Relaxed structures from a DFT study of the reaction SiH2Cl2(g) → SiHCl2* + H* (dissociative adsorption) at the two atoms of one dimer (bare Si and bare Si) on clean Si(001)-2×1, with one Sn atom just under the site

They can include metastable forms and reference structures, such as a clean host or a free molecule. Learned potentials proposed many of the starting structures, and made any amorphous part.

A slab (Cl2H34Si112Sn), relaxed in r2SCAN+rVV10 with the first 64 atoms held:
149
Lattice="15.3748 0 0 0 15.3748 0 0 0 27.5" pbc="T T F"
H 1.922 0.789 6
H 5.766 0.789 6
H 9.609 0.789 6
H 13.453 0.789 6
H 1.922 3.055 6
H 5.766 3.055 6
H 9.609 3.055 6
H 13.453 3.055 6
H 1.922 4.633 6
H 5.766 4.633 6
H 9.609 4.633 6
H 13.453 4.633 6
H 1.922 6.899 6
H 5.766 6.899 6
H 9.609 6.899 6
H 13.453 6.899 6
H 1.922 8.476 6
H 5.766 8.476 6
H 9.609 8.476 6
H 13.453 8.476 6
H 1.922 10.742 6
H 5.766 10.742 6
H 9.609 10.742 6
H 13.453 10.742 6
H 1.922 12.32 6
H 5.766 12.32 6
H 9.609 12.32 6
H 13.453 12.32 6
H 1.922 14.586 6
H 5.766 14.586 6
H 9.609 14.586 6
H 13.453 14.586 6
Si 1.922 1.922 6.968
Si 5.766 1.922 6.968
Si 9.609 1.922 6.968
Si 13.453 1.922 6.968
Si 1.922 5.766 6.968
Si 5.766 5.766 6.968
Si 9.609 5.766 6.968
Si 13.453 5.766 6.968
Si 1.922 9.609 6.968
Si 5.766 9.609 6.968
Si 9.609 9.609 6.968
Si 13.453 9.609 6.968
Si 1.922 13.453 6.968
Si 5.766 13.453 6.968
Si 9.609 13.453 6.968
Si 13.453 13.453 6.968
Si 0 1.922 8.327
Si 3.844 1.922 8.327
Si 7.687 1.922 8.327
Si 11.531 1.922 8.327
Si 0 5.766 8.327
Si 3.844 5.766 8.327
Si 7.687 5.766 8.327
Si 11.531 5.766 8.327
Si 0 9.609 8.327
Si 3.844 9.609 8.327
Si 7.687 9.609 8.327
Si 11.531 9.609 8.327
Si 0 13.453 8.327
Si 3.844 13.453 8.327
Si 7.687 13.453 8.327
Si 11.531 13.453 8.327
Si 3.916 0 9.686
Si 7.675 0.001 9.688
Si 11.598 -0.001 9.682
Si 15.367 -0.001 9.682
Si 3.85 3.837 9.68
Si 7.627 3.848 9.692
Si 11.542 3.843 9.685
Si 15.302 3.842 9.678
Si 3.897 7.691 9.678
Si 7.67 7.684 9.692
Si 11.59 7.688 9.683
Si 15.349 7.688 9.683
Si 3.866 11.529 9.688
Si 7.628 11.53 9.685
Si 11.553 11.535 9.68
Si 15.319 11.532 9.678
Si 9.645 0.012 10.945
Si 1.879 3.833 10.934
Si 1.941 7.688 10.937
Si 1.896 11.527 10.941
Si 9.588 11.543 10.937
Si 1.961 15.372 10.942
Si 9.584 3.869 10.958
Si 9.642 7.694 10.951
Si 5.722 3.826 11.135
Si 13.417 3.847 11.14
Si 5.779 7.696 11.135
Si 13.475 7.684 11.144
Si 5.743 11.521 11.15
Si 13.433 11.538 11.128
Si 13.491 15.372 11.132
Si 5.803 0.001 11.152
Si 1.858 5.759 12.248
Si 1.926 1.918 12.271
Si 9.622 1.938 12.268
Si 9.642 5.787 12.291
Si 1.925 9.606 12.271
Si 9.629 9.626 12.26
Si 1.929 13.448 12.267
Si 9.617 13.463 12.272
Si 13.464 1.917 12.533
Si 5.616 5.763 12.499
Si 13.462 9.621 12.529
Si 13.466 13.454 12.542
Si 5.781 1.921 12.573
Si 13.427 5.763 12.562
Si 5.777 9.599 12.57
Si 5.773 13.446 12.555
Si 3.742 1.808 13.815
Si 11.448 1.821 13.786
Si 0.105 2.022 13.802
Si 7.83 1.97 13.819
Si 0.07 5.647 13.798
Si 3.644 5.866 13.78
Si 11.424 5.889 13.845
Si 3.739 9.488 13.812
Si 11.453 9.515 13.79
Si 0.101 9.723 13.796
Si 7.837 9.729 13.787
Si 0.115 13.341 13.802
Si 7.796 13.313 13.815
Si 3.743 13.55 13.805
Si 11.444 13.57 13.799
Sn 7.685 5.605 14.028
Si 2.819 3.825 14.537
Si 0.955 7.682 14.518
Si 2.858 11.52 14.538
Si 10.564 11.54 14.519
Si 8.709 15.315 14.511
Si 0.994 15.371 14.537
Si 10.571 3.827 14.57
Si 8.739 7.809 14.759
Si 10.926 0.007 15.256
Si 0.598 3.837 15.265
Si 3.168 7.672 15.251
Si 11.035 7.741 15.324
Si 0.635 11.527 15.266
Si 8.347 11.52 15.262
Si 3.218 15.364 15.265
Si 8.423 3.587 15.483
H 8.029 8.261 16.568
Cl 5.641 9.673 17.325
Cl 6.201 6.39 17.706
Si 7.026 8.242 17.706
H 7.702 8.505 18.985

A slab (Cl2H34Si112Sn), relaxed in r2SCAN+rVV10 with the first 64 atoms held:
149
Lattice="15.3748 0 0 0 15.3748 0 0 0 27.5" pbc="T T F"
H 1.922 0.789 6
H 5.766 0.789 6
H 9.609 0.789 6
H 13.453 0.789 6
H 1.922 3.055 6
H 5.766 3.055 6
H 9.609 3.055 6
H 13.453 3.055 6
H 1.922 4.633 6
H 5.766 4.633 6
H 9.609 4.633 6
H 13.453 4.633 6
H 1.922 6.899 6
H 5.766 6.899 6
H 9.609 6.899 6
H 13.453 6.899 6
H 1.922 8.476 6
H 5.766 8.476 6
H 9.609 8.476 6
H 13.453 8.476 6
H 1.922 10.742 6
H 5.766 10.742 6
H 9.609 10.742 6
H 13.453 10.742 6
H 1.922 12.32 6
H 5.766 12.32 6
H 9.609 12.32 6
H 13.453 12.32 6
H 1.922 14.586 6
H 5.766 14.586 6
H 9.609 14.586 6
H 13.453 14.586 6
Si 1.922 1.922 6.968
Si 5.766 1.922 6.968
Si 9.609 1.922 6.968
Si 13.453 1.922 6.968
Si 1.922 5.766 6.968
Si 5.766 5.766 6.968
Si 9.609 5.766 6.968
Si 13.453 5.766 6.968
Si 1.922 9.609 6.968
Si 5.766 9.609 6.968
Si 9.609 9.609 6.968
Si 13.453 9.609 6.968
Si 1.922 13.453 6.968
Si 5.766 13.453 6.968
Si 9.609 13.453 6.968
Si 13.453 13.453 6.968
Si 0 1.922 8.327
Si 3.844 1.922 8.327
Si 7.687 1.922 8.327
Si 11.531 1.922 8.327
Si 0 5.766 8.327
Si 3.844 5.766 8.327
Si 7.687 5.766 8.327
Si 11.531 5.766 8.327
Si 0 9.609 8.327
Si 3.844 9.609 8.327
Si 7.687 9.609 8.327
Si 11.531 9.609 8.327
Si 0 13.453 8.327
Si 3.844 13.453 8.327
Si 7.687 13.453 8.327
Si 11.531 13.453 8.327
Si 3.915 0 9.685
Si 7.674 0 9.688
Si 11.596 -0.001 9.682
Si 15.365 -0.001 9.683
Si 3.852 3.838 9.68
Si 7.628 3.849 9.693
Si 11.545 3.843 9.683
Si 15.304 3.843 9.679
Si 3.898 7.691 9.679
Si 7.671 7.684 9.693
Si 11.59 7.688 9.683
Si 15.35 7.688 9.683
Si 3.867 11.529 9.688
Si 7.626 11.53 9.684
Si 11.551 11.534 9.68
Si 15.317 11.533 9.676
Si 9.643 0.009 10.946
Si 1.882 3.837 10.936
Si 1.942 7.689 10.937
Si 1.895 11.53 10.938
Si 9.584 11.538 10.937
Si 1.959 15.373 10.941
Si 9.589 3.864 10.955
Si 9.643 7.69 10.953
Si 5.723 3.828 11.138
Si 13.42 3.846 11.138
Si 5.779 7.695 11.137
Si 13.475 7.685 11.143
Si 13.432 11.539 11.126
Si 13.488 15.371 11.132
Si 5.801 0.002 11.152
Si 5.744 11.521 11.152
Si 1.927 1.92 12.27
Si 9.622 1.935 12.268
Si 1.865 5.762 12.253
Si 9.651 5.779 12.287
Si 1.923 9.61 12.268
Si 9.625 9.622 12.263
Si 1.927 13.449 12.266
Si 9.612 13.458 12.272
Si 13.463 1.917 12.532
Si 5.619 5.764 12.506
Si 13.461 9.625 12.526
Si 13.46 13.452 12.543
Si 5.78 1.922 12.573
Si 13.432 5.762 12.558
Si 5.78 9.598 12.574
Si 5.77 13.447 12.555
Si 3.74 1.816 13.815
Si 11.449 1.818 13.786
Si 0.104 2.024 13.799
Si 7.831 1.971 13.818
Si 0.073 5.652 13.799
Si 3.648 5.876 13.792
Si 11.433 5.883 13.84
Si 3.736 9.499 13.808
Si 11.453 9.519 13.788
Si 0.1 9.728 13.792
Si 7.838 9.722 13.801
Si 0.111 13.345 13.798
Si 7.792 13.311 13.816
Si 3.74 13.557 13.805
Si 11.437 13.56 13.801
Sn 7.701 5.601 14.02
Si 0.991 -0.001 14.536
Si 2.818 3.833 14.541
Si 0.953 7.689 14.521
Si 2.846 11.53 14.534
Si 10.551 11.534 14.533
Si 8.707 15.314 14.51
Si 10.577 3.824 14.574
Si 8.756 7.803 14.773
Si 10.923 0.002 15.253
Si 0.594 3.84 15.264
Si 3.166 7.69 15.257
Si 11.056 7.738 15.313
Si 0.624 11.532 15.264
Si 8.325 11.519 15.275
Si 3.214 15.371 15.265
Si 8.428 3.584 15.486
H 8.03 8.151 16.55
Cl 5.944 6.435 17.486
Si 7.637 7.48 17.861
Cl 9.165 6.274 18.402
H 7.386 8.503 18.888

A slab (Cl2H34Si112Sn), relaxed in r2SCAN+rVV10 with the first 64 atoms held:
149
Lattice="15.3748 0 0 0 15.3748 0 0 0 27.5" pbc="T T F"
H 1.922 0.789 6
H 5.766 0.789 6
H 9.609 0.789 6
H 13.453 0.789 6
H 1.922 3.055 6
H 5.766 3.055 6
H 9.609 3.055 6
H 13.453 3.055 6
H 1.922 4.633 6
H 5.766 4.633 6
H 9.609 4.633 6
H 13.453 4.633 6
H 1.922 6.899 6
H 5.766 6.899 6
H 9.609 6.899 6
H 13.453 6.899 6
H 1.922 8.476 6
H 5.766 8.476 6
H 9.609 8.476 6
H 13.453 8.476 6
H 1.922 10.742 6
H 5.766 10.742 6
H 9.609 10.742 6
H 13.453 10.742 6
H 1.922 12.32 6
H 5.766 12.32 6
H 9.609 12.32 6
H 13.453 12.32 6
H 1.922 14.586 6
H 5.766 14.586 6
H 9.609 14.586 6
H 13.453 14.586 6
Si 1.922 1.922 6.968
Si 5.766 1.922 6.968
Si 9.609 1.922 6.968
Si 13.453 1.922 6.968
Si 1.922 5.766 6.968
Si 5.766 5.766 6.968
Si 9.609 5.766 6.968
Si 13.453 5.766 6.968
Si 1.922 9.609 6.968
Si 5.766 9.609 6.968
Si 9.609 9.609 6.968
Si 13.453 9.609 6.968
Si 1.922 13.453 6.968
Si 5.766 13.453 6.968
Si 9.609 13.453 6.968
Si 13.453 13.453 6.968
Si 0 1.922 8.327
Si 3.844 1.922 8.327
Si 7.687 1.922 8.327
Si 11.531 1.922 8.327
Si 0 5.766 8.327
Si 3.844 5.766 8.327
Si 7.687 5.766 8.327
Si 11.531 5.766 8.327
Si 0 9.609 8.327
Si 3.844 9.609 8.327
Si 7.687 9.609 8.327
Si 11.531 9.609 8.327
Si 0 13.453 8.327
Si 3.844 13.453 8.327
Si 7.687 13.453 8.327
Si 11.531 13.453 8.327
Si 3.915 0.001 9.685
Si 7.674 0.001 9.687
Si 11.596 0 9.682
Si 15.364 -0.001 9.683
Si 3.851 3.837 9.679
Si 7.63 3.848 9.692
Si 11.546 3.842 9.683
Si 15.304 3.842 9.679
Si 3.898 7.692 9.677
Si 7.672 7.685 9.692
Si 11.591 7.689 9.682
Si 15.348 7.689 9.683
Si 3.866 11.529 9.688
Si 7.629 11.529 9.685
Si 11.551 11.533 9.682
Si 15.317 11.532 9.679
Si 1.959 -0.001 10.94
Si 9.643 0.011 10.946
Si 1.881 3.836 10.936
Si 1.941 7.688 10.935
Si 1.895 11.529 10.941
Si 9.587 11.534 10.942
Si 9.59 3.861 10.955
Si 9.644 7.696 10.951
Si 5.801 0.005 11.15
Si 5.723 3.828 11.133
Si 13.421 3.845 11.141
Si 5.779 7.699 11.134
Si 13.474 7.684 11.145
Si 5.744 11.523 11.149
Si 13.432 11.534 11.131
Si 13.487 15.37 11.134
Si 1.926 1.92 12.271
Si 9.621 1.935 12.274
Si 1.863 5.762 12.251
Si 9.649 5.782 12.275
Si 1.926 9.605 12.268
Si 9.621 9.62 12.274
Si 1.926 13.452 12.266
Si 9.612 13.459 12.268
Si 13.463 1.915 12.535
Si 5.616 5.765 12.494
Si 13.459 9.618 12.536
Si 5.768 13.45 12.55
Si 13.458 13.451 12.544
Si 5.781 1.925 12.571
Si 13.434 5.761 12.56
Si 5.781 9.603 12.57
Si 3.742 1.815 13.812
Si 11.449 1.808 13.793
Si 0.105 2.022 13.8
Si 7.826 1.981 13.824
Si 0.077 5.654 13.804
Si 3.65 5.875 13.782
Si 11.426 5.868 13.829
Si 3.74 9.496 13.807
Si 11.451 9.511 13.804
Si 0.105 9.715 13.797
Si 7.833 9.735 13.801
Si 0.109 13.346 13.799
Si 7.79 13.323 13.805
Si 3.741 13.557 13.804
Si 11.432 13.553 13.798
Sn 7.704 5.618 13.992
Si 2.822 3.833 14.536
Si 0.974 7.683 14.536
Si 2.856 11.527 14.536
Si 10.54 11.529 14.531
Si 8.7 15.323 14.512
Si 0.996 15.372 14.535
Si 10.566 3.812 14.566
Si 8.693 7.821 14.835
Si 0.602 3.837 15.262
Si 3.198 7.683 15.265
Si 11.025 7.715 15.301
Si 0.632 11.529 15.252
Si 8.315 11.538 15.269
Si 3.218 15.371 15.264
Si 10.917 15.367 15.254
Si 8.417 3.608 15.475
Cl 7.772 8.057 17.184
H 10.113 9.757 17.489
Si 9.463 8.704 18.277
H 10.251 7.508 18.591
Cl 8.694 9.49 19.99
